Relaxed surfaces of PrZnPO (R-3m)

Miller indices refer to the conventional cell with roughly a = 4.0 Å, c = 31.4 Å. A slab's termination, or an adsorbate's site, needn't be the most stable one. Unless it was free, the lattice is the bulk crystal's, which may come from another functional.

A (0001) slab with H added as an adsorbate (1 H, 6 O, 6 P, 6 Pr and 6 Zn atoms, net moment 0.5 μB), relaxed in r2SCAN with the first 15 atoms held:
25
Lattice="0 6.9361 0 -6.0069 3.4681 0 0 0 24.1682" pbc="T T F"
Zn 0 0 6.776
Zn -2.002 3.468 6.776
Zn -4.005 6.936 6.776
P -4.005 2.312 7.133
P 0 2.312 7.133
P -2.002 5.78 7.133
Pr -2.002 1.156 9.319
Pr -4.005 4.624 9.319
Pr 0 4.624 9.319
O 0 0 9.941
O -2.002 3.468 9.941
O -4.005 6.936 9.941
O -2.002 1.156 11.727
O -4.005 4.624 11.727
O 0 4.624 11.727
Pr -5.994 3.476 12.366
Pr -2.015 3.477 12.366
Pr -4.004 6.92 12.366
P -4.003 2.315 14.525
P -6.003 5.78 14.525
P -2.009 5.776 14.528
Zn -2 1.154 14.912
Zn -0.001 4.627 14.912
Zn -4.014 4.618 15.375
H -4.006 4.623 16.94

A (0001) slab with H added as an adsorbate (1 H, 6 O, 6 P, 6 Pr and 6 Zn atoms, net moment 1 μB), relaxed in r2SCAN with the first 15 atoms held:
25
Lattice="0 6.9361 0 -6.0069 3.4681 0 0 0 24.1682" pbc="T T F"
Zn 0 0 6.776
Zn -2.002 3.468 6.776
Zn -4.005 6.936 6.776
P -4.005 2.312 7.133
P 0 2.312 7.133
P -2.002 5.78 7.133
Pr -2.002 1.156 9.319
Pr -4.005 4.624 9.319
Pr 0 4.624 9.319
O 0 0 9.941
O -2.002 3.468 9.941
O -4.005 6.936 9.941
O -2.002 1.156 11.727
O -4.005 4.624 11.727
O 0 4.624 11.727
Pr -5.952 3.439 12.32
Pr -2.054 3.439 12.322
Pr -4.002 6.998 12.321
P -6.003 5.783 14.554
P -1.997 5.781 14.565
P -3.999 2.315 14.693
Zn -1.925 1.116 14.839
Zn -0.067 4.586 14.836
Zn -3.999 4.71 14.839
H -3.991 2.319 16.156

A (0001) slab with H added as an adsorbate (1 H, 6 O, 6 P, 6 Pr and 6 Zn atoms, net moment 0.6 μB), relaxed in r2SCAN with the first 15 atoms held:
25
Lattice="0 6.9361 0 -6.0069 3.4681 0 0 0 24.1682" pbc="T T F"
Zn 0 0 6.776
Zn -2.002 3.468 6.776
Zn -4.005 6.936 6.776
P -4.005 2.312 7.133
P 0 2.312 7.133
P -2.002 5.78 7.133
Pr -2.002 1.156 9.319
Pr -4.005 4.624 9.319
Pr 0 4.624 9.319
O 0 0 9.941
O -2.002 3.468 9.941
O -4.005 6.936 9.941
O -2.002 1.156 11.727
O -4.005 4.624 11.727
O 0 4.624 11.727
Pr 0 0.002 12.335
Pr -1.999 3.47 12.361
Pr -4.008 6.938 12.361
H -0.001 0.631 14.591
P 0 2.239 14.607
P -4.026 2.371 14.572
P -1.98 5.838 14.572
Zn -6.006 8.166 14.918
Zn -3.905 4.665 14.987
Zn -2.102 8.133 14.987

A (0001) slab (6 O, 6 P, 6 Pr and 6 Zn atoms), relaxed in r2SCAN with the first 15 atoms held:
24
Lattice="0 6.9361 0 -6.0069 3.4681 0 0 0 24.1682" pbc="T T F"
Zn 0 0 6.776
Zn -2.002 3.468 6.776
Zn -4.005 6.936 6.776
P -4.005 2.312 7.133
P 0 2.312 7.133
P -2.002 5.78 7.133
Pr -2.002 1.156 9.319
Pr -4.005 4.624 9.319
Pr 0 4.624 9.319
O 0 0 9.941
O -2.002 3.468 9.941
O -4.005 6.936 9.941
O -2.002 1.156 11.727
O -4.005 4.624 11.727
O 0 4.624 11.727
Pr 0 0 12.349
Pr -2.003 3.468 12.349
Pr -4.005 6.936 12.349
P -4.005 2.312 14.546
P 0 2.312 14.546
P -2.003 5.78 14.546
Zn -2.002 1.156 14.894
Zn -4.005 4.624 14.895
Zn 0 4.624 14.894
